Relaxed surfaces of KLa4Ti12Bi18 (C2/m)

Miller indices refer to the conventional cell with roughly a = 5.9 Å, b = 10.3 Å, c = 29.6 Å, beta = 92.3°. A slab's termination, or an adsorbate's site, needn't be the most stable one. Unless it was free, the lattice is the bulk crystal's, which may come from another functional.

A (110) slab (54 Bi, 3 K, 12 La and 36 Ti atoms, net moment 5.3 μB), relaxed in r2SCAN+rVV10:
105
Lattice="5.9344 0 0 0.2416 29.7853 0 0 0 32.4699" pbc="T T F"
Bi 3.105 23.074 7.896
Bi 3.044 27.723 8.048
Bi 4.594 16.831 8.47
La 4.613 20.037 8.668
Ti 1.611 17.065 8.768
Ti 1.71 25.37 8.99
Ti 4.468 25.414 9.016
Bi 6.051 23.017 9.297
Bi 6.086 27.788 9.583
Bi 1.596 14.637 9.952
Bi 1.656 19.555 10.064
Bi 1.643 10.157 10.227
Bi 3.132 3.892 10.919
La 3.135 7.136 11.043
Ti 3.057 17.1 11.076
Ti 0.154 17.156 11.088
K 3 0.006 11.166
Ti 0.158 4.148 11.238
La 3.127 22.508 11.242
Ti 0.219 12.445 11.287
Ti 3.016 12.486 11.3
Ti 6.057 25.229 11.373
Bi 3.091 25.721 11.477
Bi 4.577 10.121 11.647
Bi 4.604 14.776 11.782
Bi 4.539 19.45 11.96
Bi 0.189 6.727 12.423
Bi 0.137 1.861 12.837
Bi 6.108 22.794 12.962
Bi 6.056 27.578 13.092
Ti 1.616 4.362 13.54
Ti 4.609 4.407 13.549
La 1.661 9.809 13.602
Ti 4.585 12.401 13.644
Bi 1.625 16.493 13.632
Bi 1.618 13.079 13.732
Ti 4.592 17.114 13.652
La 1.603 19.758 13.68
Ti 4.595 25.111 13.917
Ti 1.618 25.157 13.918
Bi 3.079 6.765 14.343
Bi 3.125 1.948 14.403
Bi 3.082 22.747 14.639
Bi 3.136 27.565 14.75
Bi 4.642 10.095 15.339
Bi 4.581 14.751 15.309
Bi 4.628 19.409 15.434
Bi 0.156 3.91 16.049
La 0.144 7.114 16.049
Ti 3.135 4.426 16.064
Ti 0.158 17.04 16.213
Ti 3.115 17.093 16.212
K 0.274 29.641 16.235
Ti 3.125 12.403 16.258
Ti 0.147 12.456 16.257
La 6.096 22.382 16.421
Ti 3.106 25.07 16.406
Bi 6.084 25.586 16.421
Bi 1.612 10.087 17.036
Bi 1.599 19.401 17.131
Bi 1.659 14.745 17.161
Bi 3.104 1.931 17.72
Bi 3.158 6.749 17.831
Bi 3.161 22.731 18.127
Bi 3.115 27.548 18.067
Ti 4.622 4.339 18.552
Ti 1.646 4.385 18.553
Bi 4.623 16.417 18.738
La 4.638 9.738 18.79
Ti 1.648 12.381 18.818
Bi 4.615 13.003 18.838
Ti 1.655 17.095 18.826
La 4.579 19.687 18.868
Ti 1.632 25.089 18.921
Ti 4.625 25.134 18.93
Bi 0.184 1.918 19.378
Bi 0.132 6.702 19.508
Bi 6.104 27.635 19.633
Bi 6.052 22.769 20.047
Bi 1.701 10.046 20.509
Bi 1.637 14.72 20.688
Bi 1.663 19.375 20.823
Bi 3.149 3.774 20.993
Ti 0.183 4.267 21.097
La 3.114 6.988 21.228
Ti 3.225 17.01 21.169
Ti 6.022 17.051 21.183
Ti 6.082 25.348 21.232
K 3.241 29.49 21.304
Ti 0.152 12.34 21.382
Ti 3.183 12.396 21.394
La 3.105 22.36 21.427
Bi 3.108 25.604 21.551
Bi 4.597 19.339 22.243
Bi 4.584 9.941 22.406
Bi 4.644 14.858 22.518
Bi 0.154 1.708 22.887
Bi 0.189 6.479 23.173
Ti 1.773 4.082 23.454
Ti 4.531 4.126 23.48
Ti 4.63 12.431 23.702
La 1.627 9.459 23.802
Bi 1.647 12.665 24
Bi 3.197 1.773 24.422
Bi 3.136 6.422 24.574

A (11-1) slab (54 Bi, 3 K, 12 La and 36 Ti atoms, net moment 5.4 μB), relaxed in r2SCAN+rVV10 with the first 44 atoms held:
105
Lattice="5.9344 0 0 -2.7095 30.1525 0 0 0 30.5747" pbc="T T F"
Bi 3.103 4.666 12.065
La 1.628 20.791 12.11
Ti -1.339 18.205 12.519
Bi 3.079 23.944 12.456
Bi 1.628 17.563 12.621
K 2.983 0.801 12.887
Bi 1.628 14.192 13.154
Bi 0.178 7.811 13.318
Ti 4.596 13.55 13.255
La 1.629 10.964 13.664
Bi 0.154 27.089 13.709
Ti 3.12 26.521 13.803
Bi -1.294 20.76 13.869
Bi 0.114 3.098 14.042
La 0.153 23.897 14.216
Ti 1.628 5.589 14.514
Ti 4.598 5.635 14.506
Bi -1.35 16.143 14.566
Bi 3.079 8.072 14.966
Ti 0.153 18.555 15.061
Ti 3.12 18.606 15.053
Bi 3.11 29.188 15.086
Bi 4.64 11.536 15.328
Bi 1.6 21.021 15.513
Bi 3.13 3.369 15.756
Ti 0.153 14.002 15.781
Ti 3.12 13.951 15.789
Bi 3.161 24.484 15.875
Bi 1.656 16.413 16.275
Ti 1.642 26.922 16.335
Ti -1.323 26.968 16.327
La 0.153 8.659 16.626
Bi 0.192 29.459 16.799
Ti 3.12 6.035 17.038
Bi 1.6 11.796 16.972
Bi 0.152 5.467 17.132
La -1.323 21.593 17.177
Bi 0.127 24.745 17.523
Ti 1.645 19.006 17.586
Bi -1.323 18.364 17.688
K 0.032 1.603 17.954
Bi -1.323 14.994 18.221
Ti 1.645 14.352 18.322
Bi 3.162 8.613 18.385
Bi 4.597 13.141 8.063
Bi 3.104 6.961 8.275
K 3.107 29.896 8.298
Ti 1.614 12.905 8.394
Bi 3.127 26.211 8.613
La 4.621 10.007 8.696
Bi 1.641 19.957 8.815
Bi 2.978 2.38 8.855
Ti 0.152 26.029 8.984
Bi 1.604 15.473 9.2
La 3.134 23.054 9.248
Ti 4.474 4.744 9.606
Ti 1.713 4.803 9.576
Bi 0.117 7.157 9.669
Bi 1.666 10.643 10.045
Ti 0.214 17.831 10.161
Ti 3.037 17.793 10.174
Bi -1.355 20.186 10.222
Bi 0.145 28.537 10.17
Bi 0.157 2.51 10.52
Bi 0.187 23.679 10.561
Ti 0.162 13.153 10.711
Ti 3.062 13.209 10.691
Bi -1.324 15.602 11.045
Ti -1.329 26.149 11.311
Ti 1.61 26.194 11.297
La 3.121 7.863 11.565
Bi 3.14 28.686 11.788
Bi 4.55 11.004 11.893
Ti 0.131 5.202 11.97
La 4.59 11.752 18.733
Bi 3.148 27.846 18.664
Ti 0.182 27.348 18.826
Bi 1.69 21.552 18.949
Bi 3.099 3.86 19.097
La 3.117 24.679 19.272
Ti 1.633 6.414 19.532
Ti 4.621 6.366 19.546
Bi 1.63 16.955 19.798
Ti 0.144 19.405 20.132
Ti 3.178 19.349 20.151
Bi 0.113 8.884 20.285
Bi 0.165 30.106 20.268
Bi 1.657 12.367 20.619
Bi 0.154 4.001 20.696
Ti 0.09 14.725 20.68
Ti 3.203 14.762 20.668
Bi -1.357 21.918 20.8
Ti 1.775 27.833 21.144
Bi 0.189 25.421 21.152
Ti -1.407 27.788 21.179
La 3.096 9.487 21.603
Bi -1.298 17.085 21.642
Bi 5.92 0.093 21.816
Ti 0.142 6.526 21.851
Bi 4.592 12.596 22.023
La 1.622 22.571 22.144
Bi 3.101 6.292 22.181
Ti -1.309 19.655 22.449
Bi 3.14 25.652 22.538
Bi 1.641 19.433 22.775
